Relaxed structures: P6/mmm CoSn(10-10) on Pna21 ZnGeN2(120)

3 cells of CoSn(10-10) on 1 of ZnGeN2(120), with [1-210] along [001]; the film is strained by +0.9% and −0.9% in the plane and +0.3% along its normal. The learned potential PET-MAD placed the film on the substrate, for up to three pairs of terminations. DFT then relaxed up to 6 Å on each side of the interface, with the rest of the substrate held and the rest of the film rigid, and the same atoms of each slab alone.

The interface (27 Co, 28 Ge, 56 N, 27 Sn and 28 Zn atoms), relaxed in r2SCAN+rVV10:
166
Lattice="5.1819 0 0 0 12.6315 0 0 0 44.8" pbc="T T F"
N 3.259 1.27 6.502
N 3.144 10.575 6.563
N 3.312 4.528 6.728
N 3.149 7.552 6.785
Zn 4.992 10.712 6.846
Ge 4.92 1.263 6.923
Zn 5.046 7.581 6.934
Ge 5.034 4.415 6.98
Zn 2.563 12.243 7.328
N 0.6 2.831 7.375
Zn 2.576 2.815 7.459
N 0.751 5.887 7.456
Ge 2.618 9.168 7.519
Ge 2.614 6.019 7.552
N 0.573 12.432 7.605
N 0.742 9.143 7.694
N 3.318 9.197 9.298
N 3.135 5.905 9.364
Ge 5.167 9.221 9.409
Ge 5.171 12.347 9.422
N 3.325 12.457 9.426
N 3.146 2.844 9.513
Zn 5.16 2.831 9.521
Zn 5.158 6.048 9.483
N 0.58 10.79 10.215
N 0.744 1.166 10.292
Ge 2.61 1.251 10.332
Ge 2.598 4.423 10.337
Zn 2.601 7.632 10.317
Zn 2.614 10.775 10.311
N 0.73 4.434 10.443
N 0.569 7.736 10.372
N 3.322 4.525 12.041
N 3.152 1.218 12.123
Ge 0 7.679 12.149
Zn 0.004 1.337 12.173
Ge 0 4.523 12.152
N 3.322 7.778 12.202
Zn 0.004 10.805 12.164
N 3.152 10.791 12.293
N 0.561 6.105 12.966
Zn 2.595 2.927 13.086
N 0.561 3.047 13.136
Zn 2.595 6.091 13.095
N 0.731 9.119 13.057
Ge 2.591 9.217 13.109
Ge 2.591 12.373 13.106
N 0.731 12.371 13.218
N 3.322 12.472 14.805
Ge 0 2.995 14.914
Zn 0.004 6.121 14.928
N 3.152 9.165 14.888
Zn 0.004 9.284 14.938
Ge 0 12.47 14.917
N 3.322 3.093 14.966
N 3.152 6.107 15.057
N 0.561 1.421 15.731
N 0.731 4.434 15.821
Zn 2.595 10.874 15.85
Zn 2.595 1.407 15.86
Ge 2.591 4.533 15.874
Ge 2.591 7.689 15.871
N 0.561 10.994 15.9
N 0.731 7.687 15.982
N 3.322 7.787 17.57
Zn 0.004 1.437 17.692
N 3.152 4.481 17.652
Zn 0.004 4.6 17.702
Ge 0 7.786 17.681
Ge 0 10.942 17.678
N 3.322 11.04 17.731
N 3.152 1.423 17.821
N 0.561 9.368 18.495
Ge 2.591 3.005 18.635
Zn 2.595 6.19 18.614
Zn 2.595 9.354 18.624
N 0.731 12.381 18.586
Ge 2.591 12.48 18.638
N 0.731 3.003 18.747
N 0.561 6.31 18.665
N 3.323 3.104 20.328
Ge 0 3.108 20.443
N 3.162 12.422 20.404
Ge 0.006 6.259 20.468
N 3.321 6.348 20.51
Zn 0.01 9.361 20.459
Zn 0.009 12.536 20.457
N 3.16 9.354 20.573
Zn 2.587 1.497 21.338
N 0.55 4.674 21.297
N 0.566 1.629 21.396
Zn 2.579 4.656 21.36
N 0.725 7.696 21.394
Ge 2.583 7.798 21.395
Ge 2.592 10.941 21.366
N 0.738 10.932 21.46
N 3.349 11.031 23.053
Ge 0.009 1.509 23.171
N 3.33 1.642 23.201
N 3.165 7.751 23.189
Ge 0.033 11.049 23.185
Zn 5.168 4.654 23.316
N 3.146 4.643 23.352
Zn 0.006 7.931 23.375
N 0.61 12.611 23.941
Ge 2.494 6.243 24.05
N 0.716 2.924 24.132
Ge 2.564 3.061 24.143
Zn 2.545 9.453 24.072
Zn 2.575 12.59 24.081
N 0.684 6.261 24.24
N 0.598 9.659 24.241
Co 1.093 2.3 26.009
Co 1.037 10.397 26.004
Co 1.081 6.341 26.102
Sn 3.69 1.759 26.339
Sn 3.635 10.745 26.298
Sn 3.744 6.41 26.433
Sn 1.113 0.012 27.45
Sn 1.115 4.253 27.519
Sn 1.116 8.455 27.521
Co 5.035 2.121 28.446
Co 5.008 10.573 28.438
Co 2.326 2.116 28.468
Co 5.057 6.349 28.518
Co 2.36 6.352 28.499
Co 2.324 10.575 28.483
Sn 3.691 4.217 29.148
Sn 3.679 0.026 29.182
Sn 3.69 8.48 29.166
Sn 1.099 2.127 30.72
Co 3.695 2.133 30.682
Sn 1.114 6.347 30.749
Co 3.705 6.344 30.684
Sn 1.089 10.569 30.714
Co 3.689 10.56 30.694
Sn 3.702 0.031 32.198
Sn 3.702 4.241 32.198
Sn 3.702 8.452 32.198
Co 2.402 2.138 32.96
Co 4.995 2.137 32.962
Co 2.402 6.348 32.96
Co 4.995 6.347 32.962
Co 2.402 10.559 32.96
Co 4.995 10.558 32.962
Sn 1.111 0.031 33.757
Sn 1.111 4.242 33.757
Sn 1.111 8.452 33.757
Sn 3.695 2.129 35.17
Sn 3.695 6.34 35.17
Sn 3.695 10.55 35.17
Co 1.104 2.137 35.252
Co 1.104 6.348 35.252
Co 1.104 10.558 35.252
Sn 1.108 0.031 36.853
Sn 1.108 4.242 36.853
Sn 1.108 8.452 36.853
Co 2.469 2.134 37.369
Co 4.92 2.137 37.37
Co 2.469 6.345 37.369
Co 4.92 6.348 37.37
Co 2.469 10.555 37.369
Co 4.92 10.558 37.37
Sn 3.698 0.031 38.302
Sn 3.698 4.242 38.302
Sn 3.698 8.452 38.302

The slab of Pna21 ZnGeN2(120) alone (28 Ge, 56 N and 28 Zn atoms), relaxed in r2SCAN+rVV10:
112
Lattice="5.1819 0 0 0 12.6315 0 0 0 32" pbc="T T F"
N 3.259 1.27 7.108
N 3.144 10.575 7.168
N 3.312 4.528 7.333
N 3.149 7.552 7.391
Ge 4.92 1.263 7.529
Zn 5.046 7.581 7.54
Zn 4.992 10.712 7.452
Ge 5.034 4.415 7.586
Zn 2.563 12.243 7.933
N 0.6 2.831 7.98
Zn 2.576 2.815 8.064
N 0.751 5.887 8.061
Ge 2.618 9.168 8.124
Ge 2.614 6.019 8.157
N 0.573 12.432 8.21
N 0.742 9.143 8.299
N 3.318 9.197 9.904
N 3.135 5.905 9.97
Ge 5.167 9.221 10.015
Ge 5.171 12.347 10.027
N 3.325 12.457 10.032
N 3.146 2.844 10.118
Zn 5.16 2.831 10.127
Zn 5.158 6.048 10.088
N 0.58 10.79 10.82
N 0.744 1.166 10.898
Ge 2.61 1.251 10.938
Ge 2.598 4.423 10.943
Zn 2.601 7.632 10.923
Zn 2.614 10.775 10.916
N 0.73 4.434 11.049
N 0.569 7.736 10.978
N 3.322 4.525 12.646
N 3.152 1.218 12.729
Zn 0.004 1.337 12.779
Ge 0 4.523 12.758
Ge 0 7.679 12.755
N 3.322 7.778 12.807
Zn 0.004 10.805 12.769
N 3.152 10.791 12.898
N 0.561 6.105 13.572
Zn 2.595 2.927 13.691
N 0.561 3.047 13.741
Zn 2.595 6.091 13.701
N 0.731 9.119 13.662
Ge 2.591 9.217 13.715
Ge 2.591 12.373 13.712
N 0.731 12.371 13.824
N 3.322 12.472 15.411
Ge 0 2.995 15.52
Zn 0.004 6.121 15.534
N 3.152 9.165 15.493
Zn 0.004 9.284 15.543
Ge 0 12.47 15.522
N 3.322 3.093 15.572
N 3.152 6.107 15.662
N 0.561 1.421 16.336
N 0.731 4.434 16.427
Zn 2.595 1.407 16.465
Ge 2.591 4.533 16.479
Ge 2.591 7.689 16.477
Zn 2.595 10.874 16.456
N 0.561 10.994 16.506
N 0.731 7.687 16.588
N 3.322 7.787 18.175
Zn 0.004 1.437 18.298
N 3.152 4.481 18.258
Zn 0.004 4.6 18.308
Ge 0 7.786 18.287
Ge 0 10.942 18.284
N 3.322 11.04 18.336
N 3.152 1.423 18.427
N 0.561 9.368 19.101
Ge 2.591 3.005 19.241
Zn 2.595 6.19 19.22
Zn 2.595 9.354 19.23
N 0.731 12.381 19.191
Ge 2.591 12.48 19.244
N 0.561 6.31 19.27
N 0.731 3.003 19.352
N 3.321 3.095 20.948
N 3.159 12.423 21.021
Ge 0.007 3.105 21.06
Ge 0.02 6.273 21.066
N 3.336 6.363 21.1
Zn 0.023 9.383 21.094
Zn 0.01 12.528 21.08
N 3.169 9.371 21.18
Zn 2.567 1.48 21.918
N 0.557 4.683 21.88
Zn 2.573 4.696 21.882
N 0.544 1.624 22.029
N 0.738 7.701 21.962
Ge 2.581 7.811 21.976
Ge 2.574 10.939 21.988
N 0.726 10.965 22.096
N 3.335 11.019 23.698
Ge 0.021 1.515 23.846
N 3.171 7.73 23.784
N 3.335 1.648 23.907
Zn 5.165 4.717 23.946
Ge 0.028 10.993 23.886
N 3.182 4.699 23.981
Zn 5.156 7.922 24.081
Ge 2.441 3.118 24.418
Ge 2.333 6.268 24.483
Zn 2.464 12.58 24.471
Zn 2.413 9.441 24.55
N 0.56 12.611 24.608
N 0.715 3.005 24.665
N 0.556 9.587 24.844
N 0.663 6.263 24.893

The strained slab of P6/mmm CoSn(10-10) alone (27 Co and 27 Sn atoms), relaxed in r2SCAN+rVV10:
54
Lattice="5.1819 0 0 0 12.6315 0 0 0 25.6" pbc="T T F"
Co 1.079 2.128 6.773
Sn 3.671 2.123 6.796
Co 1.079 6.339 6.773
Sn 3.671 6.334 6.796
Co 1.079 10.549 6.773
Sn 3.671 10.544 6.796
Sn 1.079 0.023 8.037
Sn 1.079 4.233 8.038
Sn 1.079 8.444 8.037
Co 2.341 2.128 9.014
Co 5 2.128 9.014
Co 2.341 6.339 9.014
Co 5 6.339 9.014
Co 2.341 10.549 9.014
Co 5 10.549 9.014
Sn 3.671 0.023 9.689
Sn 3.671 4.234 9.689
Sn 3.671 8.444 9.689
Co 3.671 2.129 11.243
Co 3.671 6.34 11.243
Co 3.671 10.55 11.243
Sn 1.08 2.129 11.252
Sn 1.08 6.34 11.252
Sn 1.08 10.55 11.252
Sn 3.675 0.025 12.739
Sn 3.675 4.235 12.739
Sn 3.675 8.446 12.739
Co 2.375 2.132 13.502
Co 4.968 2.131 13.503
Co 2.375 6.342 13.502
Co 4.968 6.341 13.503
Co 2.375 10.553 13.502
Co 4.968 10.552 13.503
Sn 1.084 0.026 14.299
Sn 1.084 4.236 14.299
Sn 1.084 8.447 14.299
Sn 3.668 2.123 15.711
Sn 3.668 6.334 15.711
Sn 3.668 10.544 15.711
Co 1.077 2.132 15.793
Co 1.077 6.342 15.793
Co 1.077 10.553 15.793
Sn 1.081 0.025 17.394
Sn 1.081 4.236 17.394
Sn 1.081 8.446 17.394
Co 2.442 2.128 17.91
Co 4.893 2.131 17.911
Co 2.442 6.339 17.91
Co 4.893 6.342 17.911
Co 2.442 10.549 17.91
Co 4.893 10.552 17.911
Sn 3.671 0.026 18.843
Sn 3.671 4.236 18.843
Sn 3.671 8.447 18.843

The interface (27 Co, 28 Ge, 56 N, 27 Sn and 28 Zn atoms), relaxed in r2SCAN+rVV10:
166
Lattice="5.1819 0 0 0 12.6315 0 0 0 44.8" pbc="T T F"
N 3.259 1.27 6.736
N 3.144 10.575 6.796
N 3.312 4.528 6.961
N 3.149 7.552 7.018
Zn 4.992 10.712 7.08
Ge 4.92 1.263 7.157
Ge 5.034 4.415 7.214
Zn 5.046 7.581 7.168
N 0.6 2.831 7.608
Zn 2.563 12.243 7.561
Zn 2.576 2.815 7.692
N 0.751 5.887 7.689
Ge 2.614 6.019 7.785
Ge 2.618 9.168 7.752
N 0.573 12.432 7.838
N 0.742 9.143 7.927
N 3.318 9.197 9.532
N 3.135 5.905 9.598
Ge 5.167 9.221 9.643
N 3.146 2.844 9.746
Zn 5.158 6.048 9.716
Ge 5.171 12.347 9.655
N 3.325 12.457 9.66
Zn 5.16 2.831 9.755
N 0.58 10.79 10.448
N 0.744 1.166 10.526
Zn 2.614 10.775 10.544
Ge 2.61 1.251 10.566
Ge 2.598 4.423 10.57
Zn 2.601 7.632 10.551
N 0.569 7.736 10.606
N 0.73 4.434 10.677
N 3.322 4.525 12.274
N 3.152 1.218 12.357
Zn 0.004 1.337 12.407
Ge 0 4.523 12.386
Ge 0 7.679 12.383
N 3.322 7.778 12.435
Zn 0.004 10.805 12.397
N 3.152 10.791 12.526
N 0.561 6.105 13.2
Zn 2.595 2.927 13.319
Zn 2.595 6.091 13.329
N 0.731 9.119 13.29
Ge 2.591 9.217 13.343
Ge 2.591 12.373 13.34
N 0.561 3.047 13.369
N 0.731 12.371 13.451
N 3.322 12.472 15.039
Ge 0 2.995 15.147
N 3.152 9.165 15.121
N 3.322 3.093 15.2
Zn 0.004 6.121 15.161
Zn 0.004 9.284 15.171
Ge 0 12.47 15.15
N 3.152 6.107 15.29
N 0.561 1.421 15.964
Zn 2.595 1.407 16.093
N 0.731 4.434 16.055
Ge 2.591 4.533 16.107
Ge 2.591 7.689 16.104
Zn 2.595 10.874 16.083
N 0.561 10.994 16.134
N 0.731 7.687 16.216
N 3.322 7.787 17.803
Zn 0.004 1.437 17.926
N 3.152 4.481 17.885
Zn 0.004 4.6 17.936
Ge 0 7.786 17.915
Ge 0 10.942 17.912
N 3.322 11.04 17.964
N 3.152 1.423 18.055
N 0.561 9.368 18.729
Zn 2.595 6.19 18.848
N 0.731 12.381 18.819
Ge 2.591 3.005 18.869
N 0.561 6.31 18.898
Zn 2.595 9.354 18.858
Ge 2.591 12.48 18.872
N 0.731 3.003 18.98
N 3.328 3.108 20.574
N 3.148 12.425 20.646
Ge 0.004 3.109 20.667
Ge 0 6.245 20.67
N 3.322 6.328 20.739
Zn 5.176 9.358 20.693
Zn 5.178 12.551 20.684
N 3.14 9.34 20.814
N 0.586 4.676 21.495
Zn 2.616 1.513 21.628
N 0.583 1.637 21.63
N 0.724 7.672 21.578
Ge 2.569 10.934 21.59
Zn 2.63 4.659 21.71
Ge 2.583 7.764 21.653
N 0.712 10.959 21.698
N 3.296 11.015 23.292
Ge 0.033 1.594 23.389
Zn 0.076 4.671 23.427
N 3.129 7.73 23.434
Ge 5.15 10.999 23.395
N 3.349 1.616 23.508
Zn 5.169 7.713 23.462
N 3.195 4.675 23.686
N 0.552 12.615 24.183
N 0.527 9.503 24.286
Zn 2.492 9.459 24.309
N 0.815 2.959 24.38
Zn 2.553 12.518 24.381
Ge 2.692 3.044 24.574
N 0.731 6.229 24.634
Ge 2.604 6.314 24.588
Sn 4.731 0.487 26.143
Sn 4.721 4.86 26.139
Sn 4.72 9.058 26.122
Co 0.886 2.728 26.471
Co 0.855 6.881 26.715
Co 3.429 2.745 26.786
Co 3.352 6.847 26.787
Co 3.377 11.124 26.938
Co 0.779 11.101 27.073
Sn 2.103 0.637 27.515
Sn 2.108 8.978 27.535
Sn 2.094 4.767 27.604
Co 2.007 2.671 29.057
Sn 4.647 2.684 29.051
Co 2.036 6.921 29.073
Sn 4.653 6.905 29.051
Co 2.056 11.106 29.106
Sn 4.623 11.11 29.171
Sn 2.035 0.589 30.577
Sn 2.036 4.792 30.588
Sn 2.037 8.999 30.587
Co 0.739 2.689 31.353
Co 3.332 2.688 31.355
Co 0.739 6.899 31.353
Co 3.332 6.899 31.355
Co 0.739 11.11 31.353
Co 3.332 11.109 31.355
Sn 4.63 0.582 32.117
Sn 4.63 4.792 32.117
Sn 4.63 9.003 32.117
Sn 2.034 2.678 33.602
Co 4.624 2.687 33.612
Sn 2.034 6.889 33.602
Co 4.624 6.898 33.612
Sn 2.034 11.099 33.602
Co 4.624 11.108 33.612
Sn 4.626 0.582 35.139
Sn 4.626 4.792 35.139
Sn 4.626 9.003 35.139
Co 0.764 2.686 35.852
Co 3.302 2.688 35.853
Co 0.764 6.897 35.852
Co 3.302 6.899 35.853
Co 0.764 11.107 35.852
Co 3.302 11.109 35.853
Sn 2.035 0.58 36.776
Sn 2.035 4.791 36.776
Sn 2.035 9.001 36.776
Co 2.034 2.685 38.057
Sn 4.626 2.675 38.098
Co 2.034 6.895 38.057
Sn 4.626 6.886 38.098
Co 2.034 11.106 38.057
Sn 4.626 11.096 38.098

The strained slab of P6/mmm CoSn(10-10) alone (27 Co and 27 Sn atoms), relaxed in r2SCAN+rVV10:
54
Lattice="5.1819 0 0 0 12.6315 0 0 0 25.6" pbc="T T F"
Sn 4.658 0.576 6.833
Sn 4.658 4.787 6.833
Sn 4.658 8.997 6.833
Co 0.684 2.682 7.703
Co 3.45 2.682 7.702
Co 0.684 6.892 7.703
Co 3.45 6.892 7.702
Co 0.684 11.103 7.703
Co 3.45 11.103 7.702
Sn 2.067 0.576 8.199
Sn 2.067 4.787 8.199
Sn 2.067 8.998 8.199
Co 2.068 2.682 9.786
Co 2.068 6.892 9.786
Co 2.068 11.103 9.786
Sn 4.658 2.682 9.91
Sn 4.658 6.893 9.91
Sn 4.658 11.103 9.91
Sn 2.07 0.577 11.285
Sn 2.07 4.787 11.285
Sn 2.07 8.998 11.285
Co 0.771 2.683 12.099
Co 3.364 2.682 12.101
Co 0.771 6.894 12.099
Co 3.364 6.893 12.101
Co 0.771 11.104 12.099
Co 3.364 11.103 12.101
Sn 4.662 0.576 12.863
Sn 4.662 4.786 12.863
Sn 4.662 8.997 12.863
Sn 2.066 2.672 14.348
Sn 2.066 6.883 14.348
Sn 2.066 11.093 14.348
Co 4.656 2.682 14.358
Co 4.656 6.892 14.358
Co 4.656 11.102 14.358
Sn 4.658 0.576 15.886
Sn 4.658 4.786 15.886
Sn 4.658 8.997 15.886
Co 0.796 2.68 16.598
Co 3.334 2.682 16.599
Co 0.796 6.891 16.598
Co 3.334 6.893 16.599
Co 0.796 11.101 16.598
Co 3.334 11.103 16.599
Sn 2.067 0.574 17.522
Sn 2.067 4.785 17.522
Sn 2.067 8.995 17.522
Co 2.066 2.679 18.803
Sn 4.658 2.67 18.844
Co 2.066 6.89 18.803
Sn 4.658 6.88 18.844
Co 2.066 11.1 18.803
Sn 4.658 11.091 18.844
